Relaxed structures: Pm-3m CsCl(110) on P3221 SiO2(01-11)

4 cells of CsCl(110) on 3 of SiO2(01-11), with [1-1-1] along [1-213]; the film is strained by +3.1% and +2.4% in the plane and −1.9% along its normal. The learned potential PET-MAD placed the film on the substrate, for up to three pairs of terminations. DFT then relaxed up to 6 Å on each side of the interface, with the rest of the substrate held and the rest of the film rigid, and the same atoms of each slab alone.

The interface (28 Cl, 28 Cs, 108 O and 54 Si atoms), relaxed in r2SCAN+rVV10:
218
Lattice="-2.437 6.8404 0 -12.185 -6.8404 0 0 0 51.84" pbc="T T F"
O -13.514 -1.362 6.69
O -8.64 -1.362 6.69
O -3.766 -1.362 6.69
O -10.377 -3.368 7.489
O -7.94 3.472 7.489
O -3.065 3.472 7.489
Si -9.454 -2.025 7.805
Si -4.58 -2.025 7.805
Si -2.143 4.815 7.805
O -12.298 -5.225 7.955
O -9.861 1.616 7.955
O -4.987 1.616 7.955
Si -10.875 -4.575 8.375
Si -8.438 2.265 8.375
Si -3.564 2.265 8.375
O -12.319 0.99 8.503
O -7.445 0.99 8.503
O -2.571 0.99 8.503
O -10.539 -0.976 8.594
O -5.665 -0.976 8.594
O -3.228 5.864 8.594
Si -10.815 0.562 8.66
Si -5.941 0.562 8.66
Si -1.067 0.562 8.66
O -13.479 -2.534 9.162
O -8.605 -2.534 9.162
O -6.168 4.306 9.162
O -11.085 -4.132 9.935
O -8.648 2.708 9.935
O -3.774 2.708 9.935
O -10.47 0.84 10.606
O -5.596 0.84 10.606
O -0.722 0.84 10.606
Si -13.465 -2.137 10.694
Si -8.591 -2.137 10.694
Si -6.154 4.703 10.694
O -12.473 -0.868 10.977
O -7.599 -0.867 10.977
O -2.725 -0.868 10.977
Si -12.012 -4.604 11.128
Si -9.575 2.236 11.128
Si -4.701 2.236 11.128
O -10.006 -1.704 11.329
O -5.132 -1.704 11.329
O -2.695 5.136 11.329
Si -11.025 -0.511 11.548
Si -6.151 -0.511 11.548
Si -1.277 -0.511 11.548
O -13.042 -3.454 11.557
O -8.168 -3.454 11.557
O -5.731 3.386 11.557
O -11.078 -4.918 12.383
O -8.641 1.922 12.383
O -3.767 1.922 12.383
O -11.078 -0.194 13.124
O -6.204 -0.194 13.124
O -1.33 -0.194 13.124
Si -11.053 -4.657 13.979
Si -8.616 2.183 13.979
Si -3.742 2.183 13.979
O -12.947 -1.725 14.127
O -8.073 -1.725 14.127
O -3.199 -1.725 14.127
O -10.093 -3.396 14.299
O -7.656 3.445 14.299
O -2.782 3.444 14.299
Si -12.012 -0.438 14.414
Si -7.138 -0.438 14.414
Si -2.264 -0.438 14.414
O -12.53 -4.321 14.529
O -10.093 2.519 14.529
O -5.219 2.519 14.529
O -12.947 0.849 14.701
O -8.073 0.849 14.701
O -3.199 0.849 14.701
Si -13.49 -3.06 14.85
Si -8.616 -3.06 14.85
Si -6.179 3.78 14.85
O -11.078 -0.683 15.705
O -6.204 -0.683 15.705
O -1.33 -0.683 15.705
O -13.515 -2.799 16.445
O -8.641 -2.799 16.445
O -6.204 4.042 16.445
Si -11.053 -0.421 17.3
Si -6.179 -0.421 17.3
Si -1.305 -0.421 17.3
O -10.51 -4.33 17.449
O -8.073 2.51 17.449
O -3.199 2.51 17.449
O -10.093 0.84 17.621
O -5.219 0.84 17.621
O -0.345 0.84 17.621
Si -9.575 -3.043 17.736
Si -7.138 3.797 17.736
Si -2.264 3.797 17.736
O -12.53 -0.085 17.851
O -7.656 -0.085 17.851
O -2.782 -0.085 17.851
O -10.51 -1.756 18.023
O -5.636 -1.756 18.023
O -3.199 5.085 18.023
Si -11.053 -5.665 18.171
Si -8.616 1.176 18.171
Si -3.742 1.176 18.171
O -8.641 -3.287 19.026
O -6.204 3.553 19.026
O -1.33 3.553 19.026
O -11.078 -5.403 19.767
O -8.641 1.437 19.767
O -3.767 1.437 19.767
Si -13.497 -3.053 20.631
Si -8.58 -2.91 20.589
O -0.864 -0.136 20.618
Si -6.176 3.779 20.636
O -10.606 -0.016 20.723
O -5.512 -0.131 20.786
O -12.506 -1.809 20.922
O -7.546 -1.736 20.859
Si -12.092 -5.734 20.988
Si -9.548 1.141 21.044
O -5.236 5.035 20.976
O -10.039 -2.594 21.138
Si -4.639 1.193 21.103
O -5.224 -2.75 21.195
O -2.783 4.145 21.17
O -12.948 -4.404 21.334
O -5.647 2.433 21.336
O -8.058 -4.291 21.549
Si -11.077 -1.383 21.502
Si -6.09 -1.423 21.538
Si -3.755 5.409 21.501
O -11.193 -6.186 22.24
O -8.539 0.824 22.222
O -3.732 1.029 22.419
O -11.011 -1.066 23.054
O -6.158 -1.13 23.111
O -3.718 5.761 23.055
Si -8.458 -4.044 23.369
O -8.246 -2.496 23.533
O -9.963 -4.443 23.612
Si -10.957 -5.731 23.766
Si -8.424 1.214 23.8
O -7.373 2.421 23.913
O -12.86 -2.6 24.025
Si -3.579 1.208 24.034
O -9.908 1.803 24.125
O -5.444 4.188 24.171
O -2.584 2.461 24.302
Si -7.194 -1.479 24.356
O -12.298 -5.2 24.465
Si -11.79 -1.404 24.48
Si -4.423 5.461 24.526
O -8.025 -0.077 24.628
O -12.739 -0.042 24.65
O -3.047 -0.127 24.709
O -5.011 1.604 24.71
Si -6.054 2.843 24.736
Si -1.109 2.888 24.753
O -6.651 -2.081 25.668
O -10.928 -1.764 25.703
O -3.443 5.217 25.705
Cl -6.703 3.044 26.69
Cl -13.139 -3.771 26.814
Cs -9 -2.855 27.447
Cs -13.767 -0.046 27.473
Cs -6.027 -0.158 27.693
Cl -9.771 0.595 28.119
Cs -3.877 3.833 28.201
Cl -2.685 0.321 28.339
Cl -10.01 -4.582 30.727
Cl -7.314 -1.362 30.765
Cs -10.987 -1.135 30.788
Cs -8.687 2.131 30.804
Cl -2.361 5.474 30.799
Cs -1.271 2.056 30.87
Cl -5.145 2.192 30.897
Cs -3.812 -1.223 31.017
Cl -12.298 -2.981 33.675
Cs -8.642 -2.981 33.675
Cs -13.516 0.439 33.675
Cl -9.861 0.439 33.675
Cs -6.205 0.439 33.675
Cl -2.55 0.439 33.675
Cl -7.424 3.859 33.675
Cs -3.768 3.859 33.675
Cl -9.861 -4.691 36.513
Cs -11.079 -1.271 36.513
Cl -7.424 -1.271 36.513
Cs -3.768 -1.271 36.513
Cs -8.642 2.149 36.513
Cl -4.987 2.149 36.513
Cs -1.331 2.149 36.513
Cl -2.55 5.569 36.513
Cl -12.298 -2.981 39.352
Cs -8.642 -2.981 39.352
Cs -13.516 0.439 39.352
Cl -9.861 0.439 39.352
Cs -6.205 0.439 39.352
Cl -2.55 0.439 39.352
Cl -7.424 3.859 39.352
Cs -3.768 3.859 39.352
Cl -9.87 -4.696 42.206
Cs -11.068 -1.262 42.201
Cl -7.433 -1.276 42.206
Cs -3.757 -1.262 42.201
Cl -4.996 2.144 42.206
Cs -8.631 2.158 42.201
Cs -1.32 2.158 42.201
Cl -2.559 5.564 42.206
Cl -12.299 -2.983 45.021
Cs -8.642 -2.981 45.029
Cs -13.516 0.44 45.029
Cl -9.862 0.437 45.021
Cs -6.205 0.44 45.029
Cl -2.551 0.437 45.021
Cl -7.425 3.857 45.021
Cs -3.768 3.86 45.029

The strained slab of Pm-3m CsCl(110) alone (28 Cl and 28 Cs atoms), relaxed in r2SCAN+rVV10:
56
Lattice="-2.437 6.8404 0 -12.185 -6.8404 0 0 0 30.24" pbc="T T F"
Cl -12.274 -2.943 6.619
Cs -8.614 -2.941 6.598
Cs -13.488 0.479 6.598
Cl -9.837 0.477 6.619
Cs -6.177 0.479 6.598
Cl -2.526 0.477 6.619
Cl -7.4 3.897 6.619
Cs -3.74 3.899 6.598
Cl -9.834 -4.655 9.415
Cs -11.05 -1.234 9.434
Cl -7.397 -1.235 9.415
Cs -3.74 -1.234 9.434
Cs -8.614 2.186 9.434
Cl -4.96 2.185 9.415
Cs -1.303 2.186 9.434
Cl -2.523 5.606 9.415
Cl -12.269 -2.945 12.288
Cs -8.613 -2.945 12.288
Cs -13.487 0.475 12.288
Cl -9.832 0.475 12.288
Cs -6.176 0.475 12.288
Cl -2.521 0.475 12.288
Cl -7.395 3.895 12.288
Cs -3.739 3.895 12.288
Cl -9.832 -4.655 15.127
Cs -11.05 -1.235 15.127
Cl -7.395 -1.235 15.127
Cs -3.739 -1.235 15.127
Cs -8.613 2.185 15.127
Cl -4.958 2.185 15.127
Cs -1.302 2.185 15.127
Cl -2.521 5.605 15.127
Cl -12.269 -2.945 17.965
Cs -8.613 -2.945 17.965
Cs -13.487 0.475 17.965
Cl -9.832 0.475 17.965
Cs -6.176 0.475 17.965
Cl -2.521 0.475 17.965
Cl -7.395 3.895 17.965
Cs -3.739 3.895 17.965
Cl -9.841 -4.66 20.82
Cs -11.039 -1.226 20.814
Cl -7.404 -1.24 20.82
Cs -3.728 -1.226 20.814
Cs -8.602 2.194 20.814
Cl -4.967 2.18 20.82
Cs -1.291 2.194 20.814
Cl -2.53 5.6 20.82
Cl -12.27 -2.947 23.634
Cs -8.613 -2.945 23.642
Cs -13.487 0.476 23.642
Cl -9.833 0.473 23.634
Cs -6.176 0.476 23.642
Cl -2.522 0.473 23.634
Cl -7.396 3.893 23.634
Cs -3.739 3.896 23.642
